Relaxed structures from a DFT study of gaseous AlHMe; name: hydrido(methyl)aluminium

They can include metastable forms and fragments. An ion may have rearranged or come apart. Learned potentials proposed many of the starting structures.

The neutral form of AlHMe (1 Al, 1 C and 4 H atoms, doublet), relaxed in ωB97X-D3(BJ):
6
pbc="F F F"
Al -0.321 0.108 1.365
H -0.766 -1.352 1.859
C 0.198 0.305 -0.52
H -0.638 -0.002 -1.159
H 1.031 -0.374 -0.738
H 0.496 1.315 -0.807

The cation of AlHMe (1 Al, 1 C and 4 H atoms, charge +1, singlet), relaxed in ωB97X-D3(BJ):
6
pbc="F F F"
Al -0.363 -0.39 1.071
H -0.832 -0.897 2.46
C 0.212 0.229 -0.628
H -0.567 0.06 -1.377
H 1.117 -0.302 -0.939
H 0.432 1.3 -0.587

The anion of AlHMe (1 Al, 1 C and 4 H atoms, charge -1, singlet), relaxed in ωB97X-D3(BJ):
6
pbc="F F F"
Al -0.229 0.569 1.443
H -0.678 -1.023 1.837
C 0.172 0.189 -0.533
H -0.721 -0.221 -1.029
H 0.954 -0.582 -0.618
H 0.501 1.068 -1.099
